Relaxed structures from a DFT study of Al at the coincidence interface of Cu(111) with N-terminated TiN(111)

They can include metastable forms and reference structures, such as a clean host or a free molecule. Learned potentials proposed many of the starting structures, and made any amorphous part.

A periodic cell (AlCu83N36Ti27), relaxed in r2SCAN with the first 30 atoms held:
147
Lattice="7.5849 4.3791 0 -7.5849 4.3791 0 0 0 22.9093" pbc="T T T"
Ti -0.851 1.461 18.439
Ti -3.37 2.925 18.439
Ti 1.687 2.925 18.439
Ti -5.907 4.39 18.439
Ti -0.851 4.391 18.439
Ti 4.206 4.391 18.439
Ti -3.379 5.839 18.439
Ti 1.677 5.84 18.439
Ti -0.841 7.304 18.439
N -5.062 2.926 19.383
N -0.005 2.925 19.383
N 5.052 2.926 19.383
N -0.005 0.006 19.515
N -2.533 1.466 19.525
N 2.523 1.466 19.525
N -2.533 4.385 19.515
N 2.523 4.385 19.515
N -0.005 5.845 19.525
Cu -1.255 0.756 21.129
Cu -2.557 2.927 21.129
Cu 2.499 2.927 21.129
Cu -6.315 5.093 21.129
Cu -3.784 5.135 21.129
Cu -1.259 5.093 21.129
Cu 1.273 5.135 21.129
Cu 3.798 5.093 21.129
Cu -0.029 7.306 21.129
Cu -5.062 2.926 21.278
Cu -0.005 2.925 21.278
Cu 5.052 2.926 21.278
Cu -1.292 2.195 0.315
Cu 1.255 2.185 0.317
Cu 3.765 2.196 0.314
Cu -5.066 4.397 0.316
Cu -2.543 4.385 0.271
Cu -0.008 4.396 0.315
Cu 2.513 4.385 0.27
Cu 5.047 4.397 0.314
Cu 7.569 4.385 0.27
Cu -1.273 6.564 0.317
Cu 1.237 6.575 0.315
Cu 3.783 6.565 0.316
Cu -0.026 1.462 2.368
Cu 2.504 1.468 2.381
Cu -3.813 3.658 2.367
Cu -1.29 3.659 2.365
Cu 1.245 3.657 2.369
Cu 3.765 3.658 2.368
Cu 6.299 3.657 2.367
Cu -2.554 5.842 2.367
Cu -0.023 5.844 2.38
Cu 2.503 5.842 2.367
Cu 5.031 5.845 2.38
Cu 1.236 8.039 2.366
Cu 1.232 0.74 4.433
Cu -2.56 2.927 4.427
Cu -0.03 2.926 4.433
Cu 2.497 2.927 4.436
Cu 5.022 2.926 4.435
Cu -3.825 5.12 4.434
Cu -1.294 5.115 4.429
Cu 1.235 5.115 4.435
Cu 3.759 5.116 4.435
Cu 6.286 5.115 4.431
Cu -0.033 7.305 4.427
Cu 2.495 7.309 4.429
Cu -1.308 2.196 6.49
Cu 1.23 2.197 6.508
Cu 3.744 2.199 6.511
Cu -5.095 4.395 6.496
Cu -2.568 4.387 6.476
Cu -0.035 4.388 6.497
Cu 2.49 4.382 6.497
Cu 5.014 4.388 6.502
Cu 7.544 4.386 6.475
Cu -1.303 6.573 6.492
Cu 1.219 6.577 6.489
Cu 3.753 6.576 6.489
Cu -0.06 1.452 8.538
Cu -3.825 3.655 8.541
Cu -1.318 3.668 8.539
Cu 6.291 3.656 8.544
Cu -2.58 5.833 8.541
Cu 2.473 5.842 8.54
Cu 1.214 8.045 8.539
Cu 2.478 1.473 8.627
Cu 1.237 3.656 8.577
Cu 3.733 3.661 8.588
Cu -0.052 5.849 8.583
Cu 5.009 5.85 8.581
Cu -0.048 2.921 10.486
Cu 5.01 2.919 10.496
Cu 2.48 7.309 10.489
Cu 1.167 0.721 10.626
Cu -2.545 2.924 10.643
Cu -3.84 5.072 10.629
Cu -1.327 5.13 10.632
Cu 1.172 5.134 10.629
Cu 6.243 5.097 10.632
Cu 3.744 5.164 10.626
Cu -0.041 7.302 10.645
Al 2.472 2.927 10.86
N 2.54 1.516 12.211
N 2.539 4.339 12.201
N -2.532 4.388 12.243
N -0.001 0.009 12.252
N -2.531 1.463 12.252
N 0.001 5.842 12.261
N -5.054 2.927 12.384
N 0.017 2.926 12.383
N 5.034 2.926 12.397
Ti -1.695 2.928 13.328
Ti -4.214 4.397 13.337
Ti 5.902 4.389 13.324
Ti -1.683 5.845 13.322
Ti 3.37 5.839 13.334
Ti 0.839 7.307 13.326
Ti 0.838 1.462 13.353
Ti 0.837 4.391 13.356
Ti 3.396 2.927 13.482
N -3.369 2.927 14.643
N -5.898 4.389 14.65
N -0.846 1.467 14.654
N 1.676 2.926 14.67
N -0.846 4.385 14.653
N 4.217 4.398 14.665
N -3.367 5.834 14.665
N 1.687 5.843 14.65
N -0.841 7.305 14.657
Ti 0.004 0.006 15.882
Ti 2.52 1.467 15.899
Ti -5.062 2.926 15.877
Ti 0.009 2.926 15.885
Ti 5.057 2.926 15.895
Ti -2.533 4.396 15.874
Ti 2.521 4.386 15.899
Ti 0.003 5.846 15.883
Ti 5.051 5.835 15.874
N 0.838 1.463 17.119
N -1.692 2.926 17.108
N 3.367 2.926 17.12
N -4.214 4.385 17.115
N 0.838 4.389 17.119
N 5.9 4.391 17.118
N -1.685 5.841 17.118
N 3.371 5.847 17.115
N 0.838 7.305 17.115

A periodic cell (AlCu83N36Ti27), relaxed in r2SCAN with the first 30 atoms held:
147
Lattice="7.5849 4.3791 0 -7.5849 4.3791 0 0 0 22.9093" pbc="T T T"
Ti -0.851 1.461 18.439
Ti -3.37 2.925 18.439
Ti 1.687 2.925 18.439
Ti -5.907 4.39 18.439
Ti -0.851 4.391 18.439
Ti 4.206 4.391 18.439
Ti -3.379 5.839 18.439
Ti 1.677 5.84 18.439
Ti -0.841 7.304 18.439
N -5.062 2.926 19.383
N -0.005 2.925 19.383
N 5.052 2.926 19.383
N -0.005 0.006 19.515
N -2.533 1.466 19.525
N 2.523 1.466 19.525
N -2.533 4.385 19.515
N 2.523 4.385 19.515
N -0.005 5.845 19.525
Cu -1.255 0.756 21.129
Cu -2.557 2.927 21.129
Cu 2.499 2.927 21.129
Cu -6.315 5.093 21.129
Cu -3.784 5.135 21.129
Cu -1.259 5.093 21.129
Cu 1.273 5.135 21.129
Cu 3.798 5.093 21.129
Cu -0.029 7.306 21.129
Cu -5.062 2.926 21.278
Cu -0.005 2.925 21.278
Cu 5.052 2.926 21.278
Cu -0.004 0.006 0.27
Cu -1.281 2.195 0.315
Cu 1.266 2.185 0.315
Cu 3.776 2.195 0.316
Cu -5.054 4.396 0.316
Cu -2.532 4.384 0.27
Cu 0.002 4.396 0.314
Cu 2.523 4.384 0.269
Cu 5.058 4.396 0.316
Cu -1.263 6.564 0.316
Cu 1.247 6.575 0.316
Cu 3.793 6.564 0.315
Cu -2.531 1.467 2.38
Cu -0.004 1.462 2.366
Cu 2.525 1.466 2.38
Cu -6.327 3.659 2.367
Cu -3.79 3.657 2.367
Cu -1.269 3.658 2.366
Cu 1.265 3.657 2.365
Cu 3.786 3.658 2.368
Cu 6.322 3.658 2.367
Cu -2.532 5.841 2.368
Cu -0.003 5.846 2.38
Cu 2.523 5.841 2.368
Cu -1.263 0.74 4.432
Cu 1.262 0.74 4.433
Cu -5.058 2.927 4.43
Cu -2.526 2.927 4.433
Cu -0.001 2.928 4.431
Cu 2.524 2.927 4.432
Cu 5.056 2.927 4.431
Cu -3.794 5.117 4.431
Cu -1.263 5.114 4.432
Cu 1.261 5.114 4.433
Cu 3.792 5.117 4.43
Cu -0.001 7.306 4.431
Cu 0 0.005 6.482
Cu -3.787 2.198 6.493
Cu -1.263 2.199 6.506
Cu 1.262 2.198 6.506
Cu 3.784 2.2 6.492
Cu -5.059 4.392 6.493
Cu -2.531 4.388 6.482
Cu 0.001 4.386 6.506
Cu 2.532 4.389 6.482
Cu 5.063 4.393 6.492
Cu -1.263 6.569 6.492
Cu 1.26 6.572 6.494
Cu -6.324 3.66 8.547
Cu -3.787 3.662 8.547
Cu 3.801 3.677 8.542
Cu -2.546 5.844 8.543
Cu 2.531 5.843 8.547
Cu -1.249 8.022 8.542
Cu -0.005 1.444 8.558
Cu -2.531 1.469 8.592
Cu 2.533 1.465 8.592
Cu -1.281 3.678 8.558
Cu 1.292 3.665 8.558
Cu 0.004 5.852 8.593
Cu -5.056 2.928 10.498
Al 0.002 2.929 10.532
Cu 5.058 2.928 10.495
Cu 1.264 0.754 10.649
Cu -2.513 2.922 10.647
Cu 2.572 2.926 10.631
Cu 1.255 5.108 10.649
Cu 6.3 5.082 10.63
Cu -1.281 5.155 10.631
Cu -3.801 5.095 10.651
Cu 3.781 5.138 10.652
Cu 0.025 7.309 10.651
N -0.001 0.009 12.253
N -2.528 1.47 12.258
N 2.521 1.466 12.259
N -2.529 4.382 12.253
N 2.522 4.384 12.252
N -0.001 5.84 12.258
N -5.059 2.925 12.391
N -0.002 2.926 12.374
N 5.054 2.925 12.39
Ti 3.361 2.927 13.335
Ti -4.214 4.391 13.338
Ti 5.9 4.393 13.334
Ti -1.685 5.84 13.334
Ti 3.371 5.842 13.338
Ti 0.835 7.306 13.339
Ti 0.85 1.449 13.364
Ti -1.709 2.927 13.365
Ti 0.851 4.405 13.364
N -0.846 1.466 14.657
N -3.375 2.926 14.659
N 1.683 2.926 14.658
N -5.902 4.385 14.659
N -0.847 4.386 14.657
N 4.209 4.387 14.66
N -3.376 5.843 14.66
N 1.682 5.845 14.659
N -0.843 7.305 14.66
Ti -0.007 0.009 15.888
Ti -2.529 1.464 15.888
Ti 2.524 1.469 15.888
Ti -5.06 2.925 15.88
Ti -0.004 2.926 15.889
Ti 5.053 2.926 15.884
Ti -2.529 4.387 15.888
Ti 2.525 4.383 15.888
Ti -0.007 5.842 15.888
N 0.84 1.464 17.117
N -1.692 2.925 17.116
N 3.366 2.925 17.117
N -4.217 4.388 17.116
N 0.84 4.388 17.117
N 5.896 4.386 17.117
N -1.689 5.844 17.117
N 3.368 5.844 17.116
N 0.836 7.305 17.115

A periodic cell (AlCu83N36Ti27), relaxed in r2SCAN with the first 30 atoms held:
147
Lattice="7.5849 4.3791 0 -7.5849 4.3791 0 0 0 22.9093" pbc="T T T"
Ti -0.851 1.461 18.439
Ti -3.37 2.925 18.439
Ti 1.687 2.925 18.439
Ti -5.907 4.39 18.439
Ti -0.851 4.391 18.439
Ti 4.206 4.391 18.439
Ti -3.379 5.839 18.439
Ti 1.677 5.84 18.439
Ti -0.841 7.304 18.439
N -5.062 2.926 19.383
N -0.005 2.925 19.383
N 5.052 2.926 19.383
N -0.005 0.006 19.515
N -2.533 1.466 19.525
N 2.523 1.466 19.525
N -2.533 4.385 19.515
N 2.523 4.385 19.515
N -0.005 5.845 19.525
Cu -1.255 0.756 21.129
Cu -2.557 2.927 21.129
Cu 2.499 2.927 21.129
Cu -6.315 5.093 21.129
Cu -3.784 5.135 21.129
Cu -1.259 5.093 21.129
Cu 1.273 5.135 21.129
Cu 3.798 5.093 21.129
Cu -0.029 7.306 21.129
Cu -5.062 2.926 21.278
Cu -0.005 2.925 21.278
Cu 5.052 2.926 21.278
Cu -0.006 0.004 0.269
Cu -1.284 2.194 0.314
Cu 1.263 2.184 0.313
Cu 3.774 2.194 0.312
Cu -5.057 4.394 0.313
Cu -2.535 4.383 0.268
Cu -0.001 4.394 0.314
Cu 2.521 4.383 0.268
Cu 5.057 4.395 0.314
Cu -1.265 6.563 0.314
Cu 1.245 6.573 0.314
Cu 3.791 6.562 0.314
Cu -2.534 1.464 2.377
Cu -0.007 1.461 2.363
Cu 2.522 1.464 2.372
Cu -6.329 3.656 2.363
Cu -3.795 3.654 2.363
Cu -1.274 3.658 2.364
Cu 1.262 3.655 2.363
Cu 3.784 3.656 2.362
Cu 6.32 3.656 2.364
Cu -2.536 5.84 2.363
Cu -0.006 5.843 2.377
Cu 2.521 5.837 2.364
Cu -1.268 0.736 4.428
Cu 1.259 0.735 4.422
Cu -2.536 2.924 4.428
Cu -0.009 2.926 4.425
Cu 2.523 2.923 4.422
Cu 5.055 2.926 4.425
Cu -3.799 5.114 4.423
Cu -1.271 5.116 4.428
Cu 1.258 5.111 4.429
Cu 3.788 5.112 4.428
Cu -0.003 7.303 4.428
Cu 2.522 7.299 4.425
Cu -0.006 0.004 6.478
Cu -1.279 2.195 6.493
Cu 1.254 2.195 6.484
Cu 3.79 2.197 6.484
Cu -5.061 4.379 6.484
Cu -2.535 4.383 6.478
Cu -0.008 4.388 6.494
Cu 2.522 4.383 6.478
Cu 5.056 4.389 6.494
Cu -1.264 6.572 6.494
Cu 1.254 6.568 6.494
Cu 3.788 6.566 6.493
Cu -1.273 3.664 8.549
Cu 2.515 5.836 8.549
Cu -1.259 8.03 8.55
Cu -2.535 1.464 8.594
Cu -0.026 1.452 8.55
Al 2.522 1.463 8.594
Cu -3.778 3.643 8.551
Cu 1.269 3.664 8.552
Cu 3.786 3.677 8.551
Cu -2.529 5.83 8.552
Cu -0.006 5.842 8.597
Cu 1.244 8.034 8.552
Cu -5.063 2.926 10.501
Cu -0.004 2.922 10.501
Cu 5.048 2.921 10.501
Cu -2.507 2.917 10.648
Cu 1.244 5.099 10.65
Cu 3.775 5.139 10.649
Cu 6.295 5.09 10.648
Cu 1.241 0.751 10.66
Cu 2.546 2.926 10.661
Cu -3.808 5.09 10.661
Cu -1.277 5.13 10.651
Cu 0.011 7.296 10.65
N -0.004 0.006 12.255
N -2.531 1.465 12.26
N 2.526 1.465 12.265
N -2.531 4.383 12.255
N 2.526 4.385 12.255
N -0.002 5.844 12.262
N -5.059 2.926 12.396
N -0.002 2.924 12.396
N 5.053 2.924 12.396
Ti 0.842 1.462 13.344
Ti -1.694 2.926 13.337
Ti 3.363 2.927 13.345
Ti -4.213 4.39 13.346
Ti 0.843 4.391 13.34
Ti 5.9 4.391 13.338
Ti -1.685 5.841 13.339
Ti 3.371 5.84 13.338
Ti 0.835 7.305 13.339
N -0.848 1.464 14.661
N -3.372 2.925 14.661
N 1.683 2.926 14.662
N -5.904 4.386 14.662
N -0.847 4.386 14.661
N 4.21 4.387 14.661
N -3.375 5.843 14.662
N 1.682 5.843 14.66
N -0.844 7.305 14.661
Ti -0.003 0.006 15.889
Ti -2.532 1.465 15.889
Ti 2.524 1.466 15.89
Ti -5.061 2.925 15.889
Ti -0.003 2.925 15.889
Ti 5.053 2.925 15.889
Ti -2.532 4.385 15.889
Ti 2.524 4.385 15.889
Ti -0.004 5.845 15.89
N 0.84 1.464 17.117
N -1.692 2.925 17.117
N 3.365 2.925 17.117
N -4.217 4.387 17.117
N 0.839 4.387 17.117
N 5.896 4.387 17.117
N -1.688 5.844 17.117
N 3.368 5.844 17.117
N 0.837 7.304 17.117

A periodic cell (AlCu83N36Ti27), relaxed in r2SCAN with the first 30 atoms held:
147
Lattice="7.5849 4.3791 0 -7.5849 4.3791 0 0 0 22.9093" pbc="T T T"
Ti -0.851 1.461 18.439
Ti -3.37 2.925 18.439
Ti 1.687 2.925 18.439
Ti -5.907 4.39 18.439
Ti -0.851 4.391 18.439
Ti 4.206 4.391 18.439
Ti -3.379 5.839 18.439
Ti 1.677 5.84 18.439
Ti -0.841 7.304 18.439
N -5.062 2.926 19.383
N -0.005 2.925 19.383
N 5.052 2.926 19.383
N -0.005 0.006 19.515
N -2.533 1.466 19.525
N 2.523 1.466 19.525
N -2.533 4.385 19.515
N 2.523 4.385 19.515
N -0.005 5.845 19.525
Cu -1.255 0.756 21.129
Cu -2.557 2.927 21.129
Cu 2.499 2.927 21.129
Cu -6.315 5.093 21.129
Cu -3.784 5.135 21.129
Cu -1.259 5.093 21.129
Cu 1.273 5.135 21.129
Cu 3.798 5.093 21.129
Cu -0.029 7.306 21.129
Cu -5.062 2.926 21.278
Cu -0.005 2.925 21.278
Cu 5.052 2.926 21.278
Cu -0.003 0.005 0.269
Cu -1.28 2.195 0.314
Cu 1.267 2.184 0.313
Cu 3.775 2.195 0.313
Cu -5.054 4.395 0.315
Cu -2.532 4.385 0.269
Cu 0.003 4.396 0.312
Cu 2.525 4.385 0.268
Cu 5.06 4.397 0.314
Cu -1.263 6.563 0.315
Cu 1.248 6.574 0.313
Cu 3.796 6.563 0.314
Cu -2.527 1.468 2.378
Cu -0.001 1.462 2.363
Cu 2.528 1.466 2.377
Cu -6.324 3.656 2.364
Cu -3.788 3.657 2.365
Cu -1.267 3.66 2.363
Cu 1.269 3.657 2.358
Cu 3.79 3.659 2.362
Cu 6.325 3.657 2.365
Cu -2.532 5.842 2.364
Cu -0.001 5.845 2.377
Cu 2.527 5.841 2.363
Cu -1.259 0.738 4.43
Cu 1.266 0.732 4.424
Cu -5.054 2.924 4.429
Cu -2.524 2.928 4.43
Cu 0.003 2.928 4.422
Cu 2.53 2.927 4.422
Cu 5.057 2.929 4.43
Cu -3.793 5.116 4.43
Cu -1.267 5.119 4.424
Cu 1.266 5.115 4.422
Cu 3.798 5.118 4.425
Cu 0.001 7.303 4.429
Cu 0.003 0.001 6.481
Cu -3.783 2.196 6.493
Cu -1.264 2.197 6.495
Cu 1.268 2.183 6.483
Cu 3.79 2.195 6.492
Cu -5.054 4.384 6.494
Cu -2.53 4.388 6.483
Cu -0.005 4.394 6.483
Cu 2.538 4.389 6.473
Cu 5.066 4.393 6.493
Cu -1.264 6.574 6.495
Cu 1.261 6.574 6.492
Al 1.279 3.656 8.546
Cu 3.806 3.668 8.549
Cu -0.013 1.443 8.554
Cu -2.529 1.465 8.597
Cu -6.324 3.67 8.551
Cu -3.779 3.656 8.551
Cu -1.283 3.668 8.555
Cu -5.048 5.835 8.598
Cu -2.531 5.835 8.552
Cu 2.53 5.848 8.552
Cu -0.002 5.854 8.601
Cu -1.248 8.032 8.551
Cu -5.059 2.929 10.501
Cu -0.01 2.92 10.508
Cu 5.058 2.924 10.501
Cu -2.511 2.919 10.65
Cu 6.301 5.094 10.649
Cu 1.254 0.756 10.657
Cu 2.554 2.92 10.654
Cu -3.803 5.092 10.65
Cu -1.277 5.137 10.658
Cu 1.248 5.099 10.659
Cu 3.78 5.136 10.657
Cu 0.02 7.308 10.652
N -0.001 0.007 12.253
N -2.53 1.465 12.261
N 2.527 1.466 12.264
N -2.53 4.386 12.253
N 2.525 4.385 12.255
N -0.002 5.845 12.264
N -5.058 2.926 12.396
N 0 2.927 12.402
N 5.054 2.924 12.396
Ti 0.844 1.461 13.342
Ti -1.694 2.927 13.338
Ti 3.364 2.927 13.343
Ti -4.212 4.393 13.339
Ti 0.844 4.393 13.345
Ti 5.901 4.392 13.338
Ti -1.684 5.841 13.34
Ti 3.372 5.841 13.341
Ti 0.835 7.307 13.339
N -0.846 1.464 14.661
N -3.372 2.926 14.661
N 1.684 2.926 14.663
N -5.903 4.387 14.661
N -0.847 4.386 14.662
N 4.21 4.387 14.661
N -3.375 5.843 14.662
N 1.682 5.844 14.661
N -0.844 7.306 14.661
Ti -0.004 0.006 15.889
Ti -2.532 1.466 15.889
Ti 2.525 1.466 15.89
Ti -5.06 2.925 15.889
Ti -0.003 2.926 15.889
Ti 5.054 2.926 15.889
Ti -2.532 4.386 15.889
Ti 2.525 4.386 15.89
Ti -0.003 5.845 15.89
N 0.84 1.464 17.117
N -1.691 2.925 17.117
N 3.365 2.925 17.117
N -4.217 4.387 17.117
N 0.84 4.387 17.117
N 5.896 4.387 17.117
N -1.688 5.844 17.117
N 3.368 5.844 17.118
N 0.837 7.305 17.117

A slab (AlCu84N36Ti27), relaxed in r2SCAN with the first 30 atoms held:
148
Lattice="7.5849 4.3791 0 -7.5849 4.3791 0 0 0 34.14" pbc="T T F"
Ti -0.851 1.46 12.562
Ti -3.37 2.925 12.562
Ti 1.687 2.925 12.562
Ti -5.908 4.39 12.562
Ti -0.851 4.39 12.562
Ti 4.206 4.39 12.562
Ti -3.38 5.839 12.562
Ti 1.677 5.839 12.562
Ti -0.842 7.304 12.562
N -5.062 2.925 13.506
N -0.005 2.925 13.506
N 5.052 2.925 13.506
N -0.005 0.006 13.638
N -2.534 1.465 13.649
N 2.523 1.465 13.649
N -2.534 4.385 13.638
N 2.523 4.385 13.638
N -0.005 5.844 13.649
Cu -1.256 0.756 15.253
Cu -2.558 2.927 15.253
Cu 2.499 2.927 15.253
Cu -6.316 5.093 15.253
Cu -3.784 5.134 15.253
Cu -1.259 5.093 15.253
Cu 1.273 5.135 15.253
Cu 3.798 5.093 15.253
Cu -0.029 7.306 15.253
Cu -5.062 2.925 15.401
Cu -0.005 2.925 15.401
Cu 5.052 2.925 15.401
Al 1.682 2.925 5.504
N 2.479 1.542 6.415
N 0.085 2.925 6.415
N 2.479 4.307 6.415
N 0.008 0.028 6.533
N -2.533 1.465 6.46
N -5.061 2.925 6.461
N 5.026 2.925 6.534
N -2.533 4.385 6.46
N 0.008 5.822 6.533
Ti -1.691 2.925 7.276
Ti -4.217 4.384 7.277
Ti 5.893 4.388 7.338
Ti -1.692 5.84 7.338
Ti 3.367 5.845 7.277
Ti 0.843 7.304 7.339
Ti 0.798 1.395 7.519
Ti 3.448 2.925 7.52
Ti 0.798 4.455 7.519
N -0.854 1.477 8.795
N -3.374 2.925 8.757
N -5.892 4.387 8.796
N -0.854 4.374 8.795
N 4.201 4.397 8.795
N -3.384 5.832 8.795
N 1.693 5.842 8.795
N -0.847 7.304 8.829
N 1.682 2.925 8.862
Ti 2.523 1.466 10.038
Ti -0.003 2.924 10.037
Ti -2.53 4.391 9.975
Ti 2.523 4.383 10.038
Ti 5.056 5.838 9.975
Ti -0.012 5.857 10.023
Ti -2.518 7.303 10.023
Ti 2.516 7.304 9.977
Ti -0.012 8.75 10.023
N 0.837 1.462 11.244
N -1.695 2.924 11.23
N 3.369 2.924 11.243
N -4.215 4.379 11.23
N 0.836 4.386 11.243
N 5.892 4.389 11.244
N -1.693 5.839 11.244
N 3.37 5.849 11.23
N 0.843 7.303 11.243
Cu -2.534 4.38 17.307
Cu 2.522 4.38 17.307
Cu 7.579 4.38 17.307
Cu -1.282 2.191 17.353
Cu 1.264 2.18 17.353
Cu 3.775 2.192 17.353
Cu -5.055 4.391 17.353
Cu 0.001 4.391 17.354
Cu 5.058 4.391 17.354
Cu -1.264 6.559 17.353
Cu 1.246 6.571 17.353
Cu 3.792 6.559 17.353
Cu -0.009 1.451 19.408
Cu 2.521 1.456 19.423
Cu -3.795 3.647 19.408
Cu -1.274 3.648 19.408
Cu 1.262 3.647 19.408
Cu 3.782 3.649 19.408
Cu -2.537 5.83 19.408
Cu -0.007 5.835 19.423
Cu 2.52 5.83 19.408
Cu 5.049 5.835 19.422
Cu -1.266 8.026 19.408
Cu 1.254 8.028 19.408
Cu -2.534 2.913 21.479
Cu -0.006 2.912 21.471
Cu 2.522 2.913 21.479
Cu -6.328 5.101 21.48
Cu -3.798 5.101 21.479
Cu -1.272 5.101 21.479
Cu 1.258 5.101 21.479
Cu 3.785 5.101 21.48
Cu 6.315 5.101 21.479
Cu -2.534 7.291 21.47
Cu -0.006 7.292 21.479
Cu 2.522 7.291 21.47
Cu -1.271 2.178 23.542
Cu 1.256 2.178 23.542
Cu -5.064 4.367 23.542
Cu -2.536 4.367 23.544
Cu -0.007 4.367 23.542
Cu 2.521 4.367 23.543
Cu 5.049 4.367 23.542
Cu -3.799 6.558 23.542
Cu -1.272 6.557 23.542
Cu 1.258 6.558 23.542
Cu 3.784 6.558 23.542
Cu -0.008 8.747 23.544
Cu -0.005 1.447 25.602
Cu -3.798 3.636 25.602
Cu -1.269 3.636 25.602
Cu 1.259 3.636 25.602
Cu 3.787 3.636 25.602
Cu -5.062 5.826 25.601
Cu -2.534 5.826 25.602
Cu -0.005 5.826 25.601
Cu 2.523 5.826 25.602
Cu 5.051 5.826 25.601
Cu -1.27 8.015 25.602
Cu 1.259 8.015 25.602
Cu -2.536 2.904 27.643
Cu -0.007 2.904 27.643
Cu 2.521 2.904 27.643
Cu -6.328 5.093 27.643
Cu -3.8 5.093 27.643
Cu -1.272 5.093 27.643
Cu 1.256 5.093 27.643
Cu 3.785 5.093 27.643
Cu 6.313 5.093 27.643
Cu -2.536 7.283 27.643
Cu -0.007 7.283 27.643
Cu 2.521 7.283 27.643

A slab (AlCu83N36Ti27), relaxed in r2SCAN with the first 30 atoms held:
147
Lattice="7.5849 4.3791 0 -7.5849 4.3791 0 0 0 34.14" pbc="T T F"
Ti -0.851 1.46 12.562
Ti -3.37 2.925 12.562
Ti 1.687 2.925 12.562
Ti -5.908 4.39 12.562
Ti -0.851 4.39 12.562
Ti 4.206 4.39 12.562
Ti -3.38 5.839 12.562
Ti 1.677 5.839 12.562
Ti -0.842 7.304 12.562
N -5.062 2.925 13.506
N -0.005 2.925 13.506
N 5.052 2.925 13.506
N -0.005 0.006 13.638
N -2.534 1.465 13.649
N 2.523 1.465 13.649
N -2.534 4.385 13.638
N 2.523 4.385 13.638
N -0.005 5.844 13.649
Cu -1.256 0.756 15.253
Cu -2.558 2.927 15.253
Cu 2.499 2.927 15.253
Cu -6.316 5.093 15.253
Cu -3.784 5.134 15.253
Cu -1.259 5.093 15.253
Cu 1.273 5.135 15.253
Cu 3.798 5.093 15.253
Cu -0.029 7.306 15.253
Cu -5.062 2.925 15.401
Cu -0.005 2.925 15.401
Cu 5.052 2.925 15.401
N -0.005 0.006 6.501
N -2.534 1.465 6.502
N 2.523 1.465 6.502
N -5.062 2.925 6.501
N -0.005 2.925 6.501
N 5.051 2.925 6.501
N -2.533 4.385 6.502
N 2.523 4.385 6.501
N -0.005 5.845 6.501
Ti 0.837 1.466 7.309
Ti -1.691 2.925 7.309
Ti 3.366 2.925 7.309
Ti -4.219 4.385 7.309
Ti 0.838 4.385 7.309
Ti 5.894 4.385 7.309
Ti -1.691 5.845 7.309
Ti 3.366 5.845 7.309
Ti 0.838 7.304 7.309
N -0.848 1.464 8.846
N -3.375 2.925 8.846
N 1.681 2.925 8.846
N -5.905 4.385 8.846
N -0.848 4.385 8.846
N 4.209 4.385 8.846
N -3.376 5.843 8.846
N 1.68 5.844 8.846
N -0.847 7.304 8.846
Ti -0.004 0.004 9.992
Ti -2.533 1.464 9.992
Ti 2.524 1.464 9.992
Ti -5.061 2.923 9.993
Ti -0.004 2.924 9.993
Ti 5.052 2.924 9.994
Ti -2.533 4.384 9.992
Ti 2.524 4.383 9.992
Ti -0.004 5.843 9.992
N 0.838 1.465 11.237
N -1.69 2.924 11.236
N 3.366 2.924 11.236
N -4.219 4.384 11.236
N 0.838 4.384 11.236
N 5.894 4.384 11.236
N -1.69 5.844 11.237
N 3.367 5.844 11.237
N 0.838 7.303 11.236
Cu -0.004 0.006 17.308
Cu -2.533 4.385 17.308
Cu 2.524 4.385 17.309
Cu -1.281 2.196 17.354
Cu 1.266 2.184 17.355
Cu 3.776 2.196 17.355
Cu -5.054 4.395 17.354
Cu 0.002 4.396 17.354
Cu 5.06 4.396 17.354
Cu -1.263 6.564 17.354
Cu 1.247 6.575 17.354
Cu 3.794 6.563 17.354
Cu -2.532 1.466 19.423
Cu -0.005 1.461 19.408
Cu 2.524 1.464 19.423
Cu -6.328 3.657 19.409
Cu -3.792 3.655 19.408
Cu -1.273 3.658 19.409
Cu 1.264 3.657 19.408
Cu 3.786 3.658 19.408
Cu 6.322 3.657 19.408
Cu -2.534 5.84 19.408
Cu -0.005 5.846 19.423
Cu 2.523 5.84 19.408
Cu -1.263 0.738 21.481
Cu 1.262 0.735 21.48
Cu -5.057 2.925 21.473
Cu -2.529 2.927 21.483
Cu -0.002 2.928 21.471
Cu 2.527 2.928 21.476
Cu 5.057 2.928 21.471
Cu -3.793 5.114 21.479
Cu -1.269 5.117 21.482
Cu 1.262 5.117 21.48
Cu 3.791 5.116 21.48
Cu -0.001 7.307 21.483
Cu -0.003 0.004 23.549
Cu -3.797 2.193 23.548
Cu -1.268 2.197 23.548
Cu 1.257 2.194 23.537
Cu 3.789 2.194 23.536
Cu -5.062 4.379 23.543
Cu -2.536 4.383 23.549
Cu -0.009 4.386 23.543
Cu 2.522 4.385 23.538
Cu 5.056 4.386 23.543
Cu -1.27 6.575 23.548
Cu 1.258 6.573 23.548
Cu -2.529 1.466 25.61
Cu 0.002 1.468 25.605
Cu 2.528 1.471 25.598
Cu -6.319 3.657 25.611
Cu -3.794 3.657 25.611
Cu -1.263 3.658 25.61
Cu 1.267 3.655 25.599
Cu 3.789 3.655 25.598
Cu 6.319 3.657 25.611
Cu -2.531 5.847 25.605
Cu -0.001 5.845 25.61
Cu 2.527 5.844 25.606
Cu -1.264 0.738 27.649
Cu -5.057 2.926 27.649
Cu -2.529 2.927 27.648
Cu -1.265 5.117 27.649
Cu 0 7.306 27.649
Cu 1.262 0.733 27.661
Cu -0.005 2.927 27.661
Cu 5.061 2.926 27.661
Cu -3.791 5.113 27.663
Cu 1.261 5.12 27.664
Cu 3.795 5.12 27.662
Al 2.528 2.927 27.792
